Relaxed point defects in BaAl4Se7 (Pmn21)

Each is one defect in a periodic cell, named by the atoms that it adds and removes. Nearby atoms may have rearranged, and its site needn't be the most stable one. Unless it was free, the lattice is the bulk crystal's, which may come from another functional.

One Se vacancy (Al32Ba8Se55, charge +2), relaxed in r2SCAN:
95
Lattice="0 -13.1392 0 0 -6.5696 12.4945 -15.6039 0 0" pbc="T T T"
Se -9.572 -2.125 0.025
Se -6.029 -2.124 0.024
Ba -0.001 -12.229 0.086
Se -9.659 -8.72 0.122
Se -5.925 -8.721 0.131
Se -7.8 -5.661 0.097
Se -11.72 -5.381 0.119
Se -3.883 -5.375 0.123
Se -13.783 -2.041 0.125
Se -1.821 -2.044 0.126
Se -7.798 -12.188 0.154
Se -11.733 -12.068 0.161
Se -3.864 -12.068 0.157
Se -13.812 -8.438 0.195
Se -1.784 -8.421 0.203
Al -12.98 -9.05 2.239
Al -2.635 -9.046 2.235
Al -13.764 -2.261 2.509
Al -1.841 -2.258 2.51
Al -11.694 -12.095 2.602
Al -3.908 -12.095 2.6
Al -11.714 -5.299 2.555
Al -3.898 -5.295 2.56
Se -13.763 -11.021 3.128
Se -1.845 -11.014 3.123
Se -13.869 -4.561 3.134
Se -1.742 -4.556 3.133
Se 0.001 -14.098 3.247
Se -9.648 -11.162 3.236
Se -5.952 -11.16 3.241
Se -9.628 -4.471 3.248
Se -5.984 -4.46 3.245
Se -11.692 -14.394 3.308
Se -3.916 -14.393 3.31
Ba -7.799 -14.156 3.334
Se -11.476 -7.617 3.332
Se -4.142 -7.616 3.324
Ba -7.801 -7.456 3.345
Al -9.682 -10.99 5.613
Al -5.923 -10.989 5.617
Al -9.67 -4.379 5.629
Al -5.935 -4.378 5.627
Al -11.687 -14.372 5.763
Al -3.916 -14.372 5.765
Al -11.65 -7.766 5.796
Al -3.959 -7.761 5.786
Se -9.596 -15.262 6.339
Se -6.007 -15.262 6.341
Se -7.803 -12.232 6.347
Se -9.589 -8.735 6.338
Se -6.015 -8.734 6.341
Se -13.821 -8.528 6.26
Se -1.791 -8.521 6.261
Se -13.8 -15.194 6.412
Se -1.802 -15.191 6.411
Se -11.766 -12.021 6.385
Se -3.834 -12.018 6.38
Se -7.801 -5.64 6.361
Se -11.74 -5.418 6.41
Se -3.866 -5.418 6.413
Ba -15.6 -12.243 6.551
Ba 0.001 -5.389 6.629
Al -13.731 -8.69 8.638
Al -1.87 -8.69 8.638
Al -13.726 -15.306 8.785
Al -1.875 -15.306 8.783
Al -11.707 -11.926 8.822
Al -3.896 -11.925 8.818
Al -11.719 -5.36 8.858
Al -3.884 -5.353 8.859
Se -13.803 -10.963 9.336
Se -1.8 -10.964 9.333
Se -9.626 -17.673 9.505
Se -5.978 -17.669 9.506
Se -13.789 -17.561 9.496
Se -1.811 -17.562 9.498
Se -11.657 -14.259 9.521
Se -3.943 -14.256 9.519
Ba -7.799 -14.112 9.507
Se -9.607 -11.116 9.452
Se -5.996 -11.115 9.452
Se -11.671 -7.71 9.495
Se -3.931 -7.705 9.49
Se 0.002 -7.495 9.459
Se 0.001 -14.077 9.57
Ba -7.801 -7.524 9.554
Al -9.64 -10.957 11.823
Al -5.963 -10.955 11.823
Al -9.676 -17.546 11.875
Al -5.921 -17.546 11.875
Al -11.664 -14.271 11.941
Al -3.93 -14.263 11.939
Al -11.663 -7.821 11.935
Al -3.938 -7.821 11.932
Ba -15.602 -11.661 12.303

One Se vacancy (Al32Ba8Se55, charge -2), loosely relaxed in r2SCAN:
95
Lattice="0 -13.1392 0 0 -6.5696 12.4945 -15.6039 0 0" pbc="T T T"
Se -9.727 -8.974 0.014
Se -5.967 -2.171 0
Se -7.804 -12.204 0.058
Se -3.855 -12.046 0.132
Se -13.807 -8.564 0.089
Se -1.845 -8.635 0.111
Se -7.886 -5.622 0.115
Se -3.882 -5.476 0.126
Se -11.728 -5.447 0.146
Se -1.755 -2.046 0.104
Se -13.453 -1.39 0.119
Ba -0.045 -5.668 0.174
Se -9.595 -2.011 0.177
Ba -0.049 -12.119 0.256
Al -11.585 -12.098 2.311
Al -13.636 -2 2.397
Al -13.694 -8.812 2.453
Al -1.861 -8.766 2.491
Al -1.833 -2.205 2.481
Al -3.872 -11.988 2.581
Al -3.889 -5.41 2.574
Al -11.766 -5.324 2.577
Se -13.86 -4.325 2.95
Se -13.702 -11.083 3.03
Ba -8.042 -14.072 3.142
Se -1.805 -4.485 3.147
Se -3.911 -14.327 3.244
Se -5.986 -11.194 3.207
Se -1.799 -11.031 3.177
Se -3.931 -7.745 3.249
Se -15.569 -7.547 3.213
Se -9.647 -4.554 3.249
Se -6.003 -4.629 3.199
Se -15.599 -14.088 3.264
Se -9.617 -11.047 3.269
Se -11.692 -7.661 3.274
Ba -7.964 -7.626 3.32
Se -11.633 -14.326 3.476
Al -9.701 -10.968 5.606
Al -5.969 -11.015 5.578
Al -9.695 -4.396 5.623
Al -5.949 -4.431 5.566
Al -3.933 -14.379 5.688
Al -11.695 -7.763 5.731
Al -3.937 -7.809 5.694
Al -11.68 -14.386 5.841
Se -6.013 -15.305 6.245
Se -9.564 -15.28 6.349
Se -1.806 -15.149 6.35
Se -9.624 -8.7 6.315
Se -6.018 -8.743 6.254
Se -1.807 -8.582 6.328
Se -7.819 -5.68 6.307
Se -13.793 -15.23 6.447
Ba -15.495 -12.182 6.416
Se -7.841 -12.213 6.393
Se -3.897 -12.043 6.37
Se -13.788 -8.623 6.352
Se -3.881 -5.472 6.366
Se -11.796 -5.418 6.357
Se -11.758 -12.021 6.458
Ba -15.525 -5.621 6.505
Al -1.86 -15.319 8.717
Al -1.824 -8.751 8.699
Al -13.615 -8.672 8.745
Al -13.709 -15.337 8.811
Al -3.891 -11.977 8.813
Al -11.659 -5.397 8.828
Al -3.864 -5.409 8.812
Al -11.74 -11.86 8.891
Se -9.567 -17.569 9.3
Se -1.773 -17.598 9.366
Se -1.8 -11.035 9.361
Se -5.964 -17.744 9.451
Se -13.712 -17.576 9.546
Se -3.924 -14.313 9.501
Se -11.665 -14.208 9.549
Se -15.6 -14.082 9.508
Se -6.008 -11.222 9.473
Se -9.641 -11.027 9.54
Se -13.817 -10.94 9.46
Se -3.888 -7.743 9.494
Se -11.613 -7.646 9.544
Se -15.572 -7.505 9.463
Ba -8 -14.184 9.621
Ba -8.095 -7.523 9.702
Al -9.907 -17.862 11.668
Al -5.941 -17.569 11.818
Al -5.967 -11.014 11.837
Al -3.951 -14.377 11.943
Al -9.723 -10.815 11.923
Al -3.88 -7.822 11.938
Al -11.665 -14.37 11.988
Se -6.041 -15.288 12.487
Al -11.319 -6.748 12.49

One Se vacancy (Al32Ba8Se55, charge +1, atomic moments summing to 0.4 μB), loosely relaxed in r2SCAN:
95
Lattice="0 -13.1392 0 0 -6.5696 12.4945 -15.6039 0 0" pbc="T T T"
Se -9.584 -2.137 0.004
Se -6.039 -2.133 0.013
Se -11.735 -12.128 0.14
Se -5.967 -8.695 0.074
Se -7.819 -5.698 0.084
Se -11.726 -5.367 0.112
Se -3.895 -5.383 0.133
Se -13.809 -2.073 0.119
Se -1.827 -2.051 0.137
Se -7.795 -12.172 0.153
Ba -0.06 -12.19 0.229
Se -3.852 -12.077 0.156
Se -13.876 -8.364 0.2
Se -1.799 -8.387 0.243
Se -9.899 -8.815 0.321
Al -2.973 -9.332 2.069
Al -12.775 -9.052 2.109
Al -13.767 -2.279 2.501
Al -1.863 -2.23 2.525
Al -11.653 -12.129 2.584
Al -3.816 -11.923 2.612
Al -11.692 -5.308 2.554
Al -3.893 -5.334 2.581
Se -13.658 -10.962 3.066
Se -13.851 -4.578 3.135
Se -1.747 -4.535 3.141
Se -1.701 -10.999 3.209
Se -9.613 -4.455 3.243
Se -5.959 -4.416 3.249
Se -11.684 -14.422 3.294
Se -3.908 -14.294 3.291
Ba -7.718 -14.163 3.339
Se -15.589 -14.109 3.26
Se -9.603 -11.224 3.257
Se -5.967 -11.186 3.279
Se -11.406 -7.599 3.346
Se -4.165 -7.615 3.332
Ba -7.711 -7.447 3.374
Al -9.673 -11.002 5.624
Al -5.928 -10.98 5.632
Al -9.653 -4.372 5.622
Al -5.923 -4.364 5.628
Al -11.681 -14.375 5.743
Al -3.911 -14.349 5.729
Al -3.958 -7.758 5.746
Al -11.645 -7.766 5.786
Se -9.591 -15.259 6.347
Se -5.993 -15.249 6.348
Se -9.589 -8.744 6.345
Se -13.818 -8.513 6.254
Se -1.789 -8.507 6.265
Se -13.796 -15.18 6.397
Se -1.81 -15.179 6.405
Se -7.797 -12.228 6.389
Se -11.767 -12.024 6.364
Se -3.841 -12.01 6.394
Se -6.002 -8.733 6.379
Se -7.787 -5.628 6.371
Se -11.711 -5.42 6.419
Se -3.873 -5.419 6.425
Ba -0.047 -12.2 6.479
Ba -0.027 -5.409 6.622
Al -13.751 -8.704 8.631
Al -1.86 -8.693 8.634
Al -13.73 -15.303 8.767
Al -1.873 -15.302 8.781
Al -11.723 -11.909 8.803
Al -3.884 -11.908 8.825
Al -3.885 -5.353 8.872
Al -11.712 -5.343 8.869
Se -13.816 -10.971 9.346
Se -1.789 -10.964 9.347
Ba -7.728 -14.086 9.411
Se -9.617 -11.117 9.446
Se -5.984 -17.676 9.514
Se -13.79 -17.554 9.493
Se -9.618 -17.645 9.522
Se -1.807 -17.558 9.495
Se -11.655 -14.246 9.502
Se -3.933 -14.236 9.514
Se -15.6 -14.064 9.547
Se -5.986 -11.102 9.467
Se -11.691 -7.704 9.475
Se -3.916 -7.707 9.49
Se 0.001 -7.492 9.47
Ba -7.782 -7.527 9.56
Al -9.641 -10.971 11.816
Al -5.973 -10.975 11.84
Al -9.702 -17.573 11.889
Al -5.9 -17.536 11.887
Al -3.914 -14.28 11.943
Al -11.744 -14.246 11.909
Al -11.693 -7.868 11.915
Al -3.938 -7.821 11.935
Ba -0.103 -11.744 12.368

One Se vacancy (Al32Ba8Se55, charge -1, atomic moments summing to 0.4 μB), relaxed in r2SCAN:
95
Lattice="0 -13.1392 0 0 -6.5696 12.4945 -15.6039 0 0" pbc="T T T"
Se -6.05 -8.723 0.015
Se -13.832 -8.509 0.041
Se -5.977 -2.188 0.02
Se -7.792 -12.239 0.097
Se -3.868 -12.055 0.146
Se -9.765 -8.969 0.092
Se -1.849 -8.636 0.116
Se -7.882 -5.641 0.11
Se -3.886 -5.484 0.141
Se -11.724 -5.438 0.133
Se -1.769 -2.06 0.118
Se -9.57 -2.041 0.138
Se -13.516 -1.416 0.141
Ba -0.137 -12.108 0.199
Ba -0.079 -5.64 0.174
Al -11.577 -12.067 2.251
Al -13.697 -8.782 2.393
Al -13.661 -2.018 2.428
Al -1.858 -8.764 2.497
Al -1.841 -2.207 2.497
Al -3.862 -11.981 2.596
Al -3.886 -5.406 2.589
Al -11.758 -5.321 2.566
Se -13.682 -11.087 2.878
Se -13.853 -4.336 2.975
Ba -7.905 -14.11 3.214
Se -5.971 -11.171 3.216
Se -9.595 -11.112 3.206
Se -1.788 -11.029 3.183
Se -15.56 -7.563 3.236
Se -5.998 -4.611 3.22
Se -9.643 -4.541 3.243
Se -1.802 -4.485 3.166
Se -3.919 -14.32 3.261
Se -0.005 -14.078 3.269
Se -11.7 -7.661 3.262
Se -3.927 -7.74 3.265
Ba -7.915 -7.582 3.311
Se -11.609 -14.288 3.372
Al -9.707 -10.974 5.56
Al -5.956 -10.999 5.587
Al -9.687 -4.388 5.615
Al -5.949 -4.424 5.59
Al -3.936 -14.375 5.705
Al -11.688 -7.759 5.711
Al -3.933 -7.806 5.711
Al -11.673 -14.336 5.774
Se -9.591 -15.277 6.345
Se -6.021 -15.296 6.266
Se -9.612 -8.705 6.263
Se -6.017 -8.731 6.275
Se -1.809 -8.596 6.35
Se -7.825 -5.658 6.349
Se -13.776 -15.197 6.391
Se -1.819 -15.175 6.355
Se -7.841 -12.207 6.358
Se -11.77 -11.988 6.414
Se -3.887 -12.038 6.385
Se -13.761 -8.59 6.417
Se -3.882 -5.468 6.386
Se -11.767 -5.419 6.372
Ba -15.578 -12.206 6.461
Ba -15.563 -5.63 6.493
Al -1.865 -15.327 8.724
Al -1.837 -8.757 8.721
Al -13.698 -15.314 8.76
Al -3.893 -11.98 8.829
Al -13.631 -8.67 8.812
Al -11.674 -5.358 8.823
Al -3.87 -5.408 8.832
Al -11.728 -11.864 8.861
Se -9.597 -17.6 9.438
Se -1.781 -17.601 9.391
Se -1.805 -11.037 9.391
Se -5.974 -17.739 9.469
Se -13.734 -17.556 9.505
Se -3.929 -14.317 9.51
Se -11.643 -14.212 9.52
Se -15.595 -14.075 9.472
Se -6.011 -11.214 9.474
Se -9.631 -11.026 9.507
Se -13.797 -10.945 9.477
Se -3.905 -7.744 9.513
Se -15.589 -7.501 9.498
Ba -7.971 -14.181 9.609
Se -11.602 -7.6 9.632
Ba -7.967 -7.525 9.651
Al -9.883 -17.858 11.827
Al -5.946 -17.567 11.837
Al -5.962 -11.027 11.84
Al -9.713 -10.851 11.888
Al -11.68 -14.354 11.962
Al -3.957 -14.384 11.953
Al -3.891 -7.834 11.956
Al -11.356 -6.979 12.241

One Ba vacancy (Al32Ba7Se56, charge -2), relaxed in r2SCAN:
95
Lattice="0 -13.1392 0 0 -6.5696 12.4945 -15.6039 0 0" pbc="T T T"
Se -9.587 -8.712 0.037
Se -6.014 -8.711 0.036
Se -9.592 -2.097 0.011
Se -6.006 -2.097 0.009
Se -7.799 -12.201 0.116
Se -11.778 -11.998 0.145
Se -3.823 -11.996 0.145
Se -13.771 -8.562 0.107
Se -1.83 -8.559 0.105
Se -7.801 -5.622 0.112
Se -11.707 -5.433 0.146
Se -3.892 -5.431 0.144
Se -13.739 -2.194 0.1
Se -1.856 -2.188 0.097
Ba -15.6 -5.575 0.235
Al -13.738 -8.763 2.468
Al -1.861 -8.762 2.466
Al -13.752 -2.17 2.453
Al -1.846 -2.168 2.45
Al -11.758 -11.926 2.584
Al -3.843 -11.928 2.583
Al -11.735 -5.359 2.59
Al -3.862 -5.357 2.588
Se -9.618 -11.138 3.216
Se -5.983 -11.141 3.214
Se -15.601 -7.504 3.233
Se -9.616 -4.54 3.216
Se -5.982 -4.541 3.214
Se -13.796 -4.438 3.211
Se -1.801 -4.437 3.209
Se -11.667 -14.269 3.253
Se -3.932 -14.271 3.251
Se -15.601 -14.11 3.265
Ba -7.802 -14.099 3.262
Se -13.739 -10.952 3.313
Se -1.861 -10.952 3.309
Se -11.656 -7.692 3.255
Se -3.943 -7.691 3.252
Ba -7.797 -7.545 3.29
Al -9.668 -10.967 5.58
Al -5.932 -10.968 5.579
Al -9.665 -4.392 5.586
Al -5.932 -4.391 5.584
Al -11.669 -14.34 5.688
Al -3.929 -14.338 5.686
Al -11.663 -7.77 5.69
Al -3.936 -7.769 5.688
Se -9.585 -15.267 6.271
Se -6.012 -15.267 6.269
Se -13.765 -15.145 6.345
Se -1.834 -15.144 6.344
Ba -15.601 -12.192 6.315
Se -9.583 -8.702 6.27
Se -6.016 -8.702 6.267
Se -13.765 -8.564 6.347
Se -1.835 -8.565 6.346
Se -7.8 -12.2 6.355
Se -11.708 -12.015 6.397
Se -3.891 -12.013 6.394
Se -7.798 -5.628 6.357
Se -11.703 -5.443 6.388
Se -3.894 -5.443 6.387
Ba 0.001 -5.614 6.496
Al -13.722 -15.327 8.715
Al -1.877 -15.324 8.715
Al -13.747 -8.737 8.718
Al -1.854 -8.738 8.717
Al -11.721 -11.943 8.838
Al -3.88 -11.944 8.836
Al -11.738 -5.366 8.839
Al -3.86 -5.366 8.839
Se -13.808 -17.579 9.384
Se -1.792 -17.577 9.383
Se -13.807 -11.02 9.369
Se -1.795 -11.02 9.368
Se -9.623 -17.703 9.496
Se -5.976 -17.703 9.495
Se -11.658 -14.272 9.524
Se -3.944 -14.273 9.522
Se -15.601 -14.077 9.45
Se -9.615 -11.117 9.481
Se -5.986 -11.117 9.48
Se -11.676 -7.704 9.52
Se -3.925 -7.704 9.52
Se 0.001 -7.525 9.491
Ba -7.801 -14.114 9.603
Ba -7.797 -7.517 9.601
Al -9.707 -17.565 11.875
Al -5.893 -17.564 11.875
Al -9.671 -10.939 11.854
Al -5.93 -10.939 11.853
Al -11.674 -14.337 11.979
Al -3.927 -14.336 11.976
Al -11.729 -7.774 11.977
Al -3.869 -7.773 11.978

One Ba vacancy (Al32Ba7Se56, charge -1, atomic moments summing to 0.6 μB), relaxed in r2SCAN:
95
Lattice="0 -13.1392 0 0 -6.5696 12.4945 -15.6039 0 0" pbc="T T T"
Se -9.589 -8.708 0.036
Se -6.011 -8.708 0.033
Se -9.595 -2.103 0.022
Se -6.005 -2.101 0.019
Se -7.799 -12.202 0.123
Se -11.782 -11.987 0.148
Se -3.818 -11.987 0.145
Se -13.774 -8.593 0.1
Se -1.826 -8.588 0.097
Se -7.8 -5.619 0.112
Se -11.727 -5.432 0.147
Se -3.874 -5.432 0.145
Se -13.746 -2.161 0.094
Se -1.857 -2.167 0.087
Ba 0.001 -5.622 0.183
Al -13.707 -2.185 2.441
Al -1.888 -2.181 2.437
Al -13.738 -8.768 2.459
Al -1.862 -8.77 2.457
Al -11.741 -11.923 2.583
Al -3.855 -11.92 2.581
Al -11.73 -5.364 2.591
Al -3.867 -5.363 2.589
Se -3.937 -14.264 3.249
Se -9.611 -11.134 3.221
Se -5.987 -11.135 3.219
Se 0.001 -7.511 3.223
Se -9.618 -4.542 3.218
Se -5.979 -4.541 3.216
Se -13.806 -4.437 3.199
Se -1.79 -4.435 3.194
Se -11.659 -14.266 3.254
Se -15.599 -14.111 3.257
Ba -7.799 -14.099 3.263
Se -13.735 -10.962 3.339
Se -1.857 -10.965 3.328
Se -11.67 -7.695 3.26
Se -3.93 -7.695 3.257
Ba -7.798 -7.546 3.285
Al -9.664 -10.97 5.589
Al -5.934 -10.971 5.586
Al -9.669 -4.397 5.589
Al -5.929 -4.396 5.587
Al -11.666 -14.342 5.694
Al -3.93 -14.34 5.689
Al -11.667 -7.772 5.697
Al -3.932 -7.77 5.695
Se -9.59 -15.274 6.279
Se -6.007 -15.271 6.274
Se -13.78 -15.144 6.325
Se -1.818 -15.143 6.322
Se -9.589 -8.705 6.275
Se -6.01 -8.705 6.273
Se -7.799 -12.207 6.363
Ba -0.002 -12.118 6.431
Se -11.713 -12.017 6.402
Se -3.885 -12.016 6.399
Se -13.779 -8.569 6.359
Se -1.821 -8.568 6.356
Se -7.798 -5.631 6.352
Ba -0.001 -5.557 6.436
Se -11.719 -5.442 6.383
Se -3.879 -5.441 6.381
Al -13.724 -15.326 8.705
Al -1.876 -15.325 8.703
Al -13.728 -8.746 8.729
Al -1.873 -8.745 8.725
Al -11.714 -11.949 8.843
Al -3.887 -11.95 8.84
Al -11.738 -5.356 8.833
Al -3.862 -5.356 8.831
Se -13.817 -17.578 9.37
Se -1.782 -17.577 9.367
Se -15.602 -14.073 9.441
Se -13.804 -11.021 9.389
Se -1.797 -11.021 9.385
Se -9.626 -17.698 9.495
Se -5.975 -17.698 9.493
Se -11.664 -14.277 9.523
Se -3.939 -14.278 9.519
Se -9.614 -11.119 9.485
Se -5.987 -11.12 9.484
Se -11.671 -7.695 9.518
Se -3.931 -7.695 9.514
Se 0.001 -7.535 9.497
Ba -7.8 -14.118 9.602
Ba -7.799 -7.513 9.593
Al -9.7 -17.561 11.875
Al -5.899 -17.561 11.873
Al -9.677 -10.945 11.858
Al -5.924 -10.945 11.856
Al -11.679 -14.342 11.98
Al -3.922 -14.341 11.977
Al -11.71 -7.756 11.972
Al -3.89 -7.754 11.967

One Al vacancy (Al31Ba8Se56, charge -3), relaxed in r2SCAN:
95
Lattice="0 -13.1392 0 0 -6.5696 12.4945 -15.6039 0 0" pbc="T T T"
Se -6.015 -8.7 -0.001
Se -9.577 -2.138 0.011
Se -5.98 -2.123 0.002
Se -7.829 -12.191 0.077
Se -3.878 -11.992 0.121
Se -1.821 -8.576 0.111
Se -7.8 -5.636 0.104
Se -3.876 -5.444 0.126
Se -13.707 -2.102 0.147
Se -1.77 -1.961 0.091
Se -11.706 -12.035 0.238
Se -13.797 -8.594 0.19
Ba -15.538 -5.616 0.231
Se -11.742 -5.462 0.192
Ba -15.117 -12.099 0.475
Al -1.86 -8.744 2.489
Al -13.563 -2.175 2.536
Al -1.841 -2.168 2.452
Al -3.868 -11.966 2.572
Al -13.774 -8.85 2.6
Al -3.895 -5.4 2.577
Al -11.741 -5.399 2.651
Se -1.785 -11.029 3.115
Se -1.813 -4.447 3.13
Se -3.911 -14.303 3.232
Se -15.54 -14.144 3.229
Ba -8.272 -13.769 3.22
Se -5.964 -11.151 3.216
Se -13.797 -11.023 3.232
Se -3.947 -7.744 3.248
Se -0.02 -7.456 3.222
Se -6.004 -4.628 3.198
Se -13.823 -4.458 3.178
Se -11.633 -14.222 3.32
Se -9.524 -10.815 3.292
Se -11.692 -7.717 3.328
Se -9.622 -4.603 3.253
Ba -8.017 -7.805 3.392
Al -5.971 -11.017 5.588
Al -9.646 -10.891 5.563
Al -9.681 -4.406 5.617
Al -5.96 -4.405 5.551
Al -11.673 -14.385 5.654
Al -3.924 -14.355 5.674
Al -3.958 -7.793 5.687
Al -11.676 -7.766 5.759
Ba -15.328 -12.015 6.004
Se -6.001 -15.283 6.249
Se -9.605 -15.302 6.346
Se -1.799 -15.113 6.32
Se -6.029 -8.739 6.278
Se -1.837 -8.571 6.335
Se -13.783 -15.169 6.38
Se -7.834 -12.208 6.413
Se -11.699 -12.035 6.397
Se -3.888 -12.017 6.358
Se -13.798 -8.576 6.372
Ba -15.569 -5.577 6.407
Se -7.806 -5.643 6.375
Se -3.903 -5.457 6.357
Se -11.758 -5.431 6.423
Se -9.652 -8.687 6.499
Al -13.749 -15.309 8.741
Al -1.855 -15.292 8.684
Al -13.736 -8.753 8.74
Al -1.858 -8.748 8.707
Al -11.741 -11.956 8.807
Al -3.867 -11.94 8.8
Al -3.878 -5.364 8.8
Al -11.743 -5.373 8.884
Se -1.801 -17.568 9.346
Se -13.831 -17.579 9.426
Se -13.811 -11.018 9.406
Se -1.803 -11.006 9.39
Se -9.633 -17.683 9.475
Se -5.989 -17.712 9.463
Se -3.924 -14.274 9.494
Ba -7.862 -14.112 9.543
Se -0.006 -14.096 9.529
Se -9.647 -11.145 9.507
Se -5.979 -11.146 9.462
Se -11.686 -7.709 9.535
Se -3.914 -7.694 9.495
Se -15.602 -7.51 9.484
Se -11.7 -14.276 9.562
Ba -7.876 -7.525 9.565
Al -5.941 -17.548 11.839
Al -5.936 -10.962 11.832
Al -9.785 -17.575 11.863
Al -3.923 -14.347 11.943
Al -9.689 -10.976 11.872
Al -3.891 -7.758 11.946
Al -11.696 -14.369 12.01
Al -11.661 -7.686 11.997
Se -9.591 -15.276 12.485

One Al vacancy (Al31Ba8Se56, charge -2, atomic moments summing to 0.6 μB), relaxed in r2SCAN:
95
Lattice="0 -13.1392 0 0 -6.5696 12.4945 -15.6039 0 0" pbc="T T T"
Se -9.583 -8.719 0.002
Se -6.002 -8.706 0.013
Se -9.58 -2.137 0.035
Se -5.98 -2.127 0.014
Se -7.825 -12.195 0.091
Se -3.853 -12.005 0.119
Se -13.772 -8.591 0.147
Se -1.814 -8.571 0.098
Se -7.792 -5.64 0.113
Se -3.863 -5.441 0.122
Se -1.782 -2.007 0.082
Se -11.738 -12.023 0.221
Ba -15.54 -5.583 0.202
Se -11.736 -5.466 0.188
Se -13.693 -2.107 0.158
Ba -15.215 -12.215 0.252
Al -13.734 -8.79 2.531
Al -1.851 -8.749 2.468
Al -13.598 -2.167 2.55
Al -1.832 -2.189 2.45
Al -3.833 -11.98 2.566
Al -11.742 -5.387 2.643
Al -3.892 -5.395 2.572
Se -1.801 -4.465 3.129
Se -3.9 -14.309 3.224
Se -15.566 -14.124 3.235
Ba -8.26 -13.828 3.221
Se -5.935 -11.148 3.209
Se -13.905 -11.032 3.185
Se -1.739 -11.024 3.151
Se -3.923 -7.738 3.241
Se 0 -7.486 3.232
Se -6.001 -4.617 3.2
Se -13.823 -4.459 3.191
Se -11.71 -14.113 3.302
Se -9.58 -10.831 3.284
Se -11.68 -7.721 3.322
Se -9.632 -4.577 3.252
Ba -7.96 -7.739 3.371
Al -11.692 -14.355 5.639
Al -5.952 -11.005 5.582
Al -9.647 -10.885 5.579
Al -9.691 -4.378 5.621
Al -5.956 -4.395 5.556
Al -3.934 -14.357 5.669
Al -3.944 -7.78 5.686
Al -11.68 -7.764 5.774
Se -9.624 -15.267 6.339
Se -6.01 -15.275 6.26
Se -1.815 -15.137 6.328
Ba -15.464 -12.168 6.308
Se -6.016 -8.727 6.269
Se -1.824 -8.559 6.34
Se -13.786 -15.166 6.386
Se -7.822 -12.192 6.407
Se -11.71 -12.013 6.397
Se -3.872 -12.022 6.36
Se -13.803 -8.578 6.376
Ba -15.57 -5.561 6.424
Se -7.815 -5.622 6.365
Se -11.755 -5.428 6.433
Se -3.893 -5.444 6.358
Se -9.638 -8.67 6.475
Al -13.742 -15.313 8.745
Al -1.869 -15.31 8.694
Al -13.731 -8.754 8.746
Al -1.866 -8.744 8.708
Al -11.73 -11.941 8.814
Al -3.869 -11.946 8.802
Al -3.875 -5.37 8.801
Al -11.73 -5.38 8.896
Se -13.828 -17.582 9.423
Se -1.795 -17.58 9.366
Se -13.811 -11.021 9.427
Se -1.791 -11.014 9.377
Se -9.623 -17.682 9.478
Se -5.975 -17.707 9.474
Se -11.69 -14.27 9.534
Se -3.931 -14.279 9.491
Se -0.013 -14.086 9.501
Se -9.635 -11.147 9.517
Se -5.973 -11.143 9.466
Se -11.679 -7.719 9.532
Se -3.925 -7.702 9.49
Se 0 -7.518 9.497
Ba -7.85 -14.124 9.552
Ba -7.862 -7.518 9.592
Al -5.928 -10.964 11.837
Al -9.785 -17.588 11.868
Al -5.934 -17.553 11.851
Al -3.922 -14.343 11.94
Al -9.678 -10.975 11.883
Al -3.894 -7.772 11.939
Al -11.668 -14.362 11.981
Al -11.654 -7.682 12

One interstitial Se atom (Al32Ba8Se57, charge -2), relaxed in r2SCAN:
97
Lattice="0 -13.1392 0 0 -6.5696 12.4945 -15.6039 0 0" pbc="T T T"
Ba -15.552 -11.798 0.005
Se -5.995 -8.76 0
Se -1.813 -2.009 0.044
Se -7.773 -12.261 0.067
Se -11.63 -12.102 0.094
Se -3.854 -12.062 0.055
Se -9.547 -8.731 0.066
Se -1.793 -8.539 0.07
Se -7.76 -5.668 0.106
Se -3.862 -5.471 0.074
Se -9.668 -2.176 0.078
Se -13.763 -8.574 0.171
Se -11.521 -5.595 0.335
Se -13.927 -1.44 0.36
Al -1.841 -8.688 2.431
Al -1.897 -2.209 2.396
Al -3.87 -11.971 2.485
Al -11.68 -11.915 2.499
Al -3.856 -5.395 2.512
Al -13.686 -8.725 2.552
Al -13.703 -2.054 2.593
Al -11.654 -5.325 2.708
Se -1.793 -10.992 3.009
Se -5.949 -11.129 3.144
Se -13.772 -11.01 3.136
Se -1.779 -4.47 3.07
Se -13.765 -4.37 3.115
Se -3.948 -14.293 3.205
Se -9.587 -11.046 3.189
Se -3.916 -7.72 3.215
Se -15.579 -7.481 3.245
Se -5.951 -4.588 3.192
Se -11.616 -14.205 3.348
Ba -7.894 -14.069 3.269
Se -0.097 -14.146 3.313
Ba -7.878 -7.519 3.282
Se -9.555 -4.452 3.288
Se -11.623 -7.659 3.351
Al -5.876 -10.974 5.51
Al -9.596 -10.947 5.573
Al -5.889 -4.437 5.561
Al -3.941 -14.408 5.656
Al -3.882 -7.81 5.659
Al -9.6 -4.31 5.657
Al -11.636 -14.189 5.797
Al -11.596 -7.701 5.802
Ba -0.404 -12.24 5.907
Se -6.023 -15.309 6.218
Se -5.965 -8.723 6.215
Se -1.881 -15.301 6.334
Se -7.719 -12.205 6.281
Se -9.493 -8.665 6.273
Se -1.799 -8.673 6.315
Se -3.824 -5.483 6.345
Se -9.564 -15.194 6.358
Se -13.748 -15.053 6.372
Se -3.862 -12.076 6.352
Se -11.575 -11.902 6.435
Se -13.69 -8.46 6.387
Se -7.763 -5.633 6.357
Se -11.664 -5.331 6.384
Ba -15.511 -5.692 6.511
Se -14.285 -11.377 8.312
Al -1.92 -15.402 8.71
Al -13.772 -15.22 8.733
Al -1.851 -8.829 8.703
Al -3.924 -12.009 8.818
Al -13.773 -9.055 8.773
Al -3.883 -5.475 8.792
Al -11.665 -5.227 8.835
Al -11.984 -11.679 9.014
Se -5.978 -17.781 9.421
Se -1.806 -17.678 9.38
Se -13.791 -17.511 9.379
Se -6.04 -11.214 9.414
Se -1.891 -11.072 9.446
Se -3.944 -7.803 9.435
Se -15.58 -7.609 9.442
Se -11.61 -7.524 9.39
Se -9.574 -17.498 9.482
Se -3.991 -14.36 9.466
Ba -7.989 -14.137 9.535
Se -9.614 -11.183 9.466
Se -0.113 -14.197 9.57
Se -11.782 -14.102 9.59
Ba -8.082 -7.579 9.576
Se -12.879 -10.184 10.777
Al -11.808 -8.113 11.747
Al -5.916 -17.589 11.783
Al -9.627 -10.988 11.827
Al -5.926 -11.014 11.778
Al -9.654 -17.561 11.87
Al -3.932 -14.377 11.905
Al -3.933 -7.839 11.876
Al -11.639 -14.406 11.999
Ba -15.434 -12.023 12.49
Se -6.022 -8.746 12.455
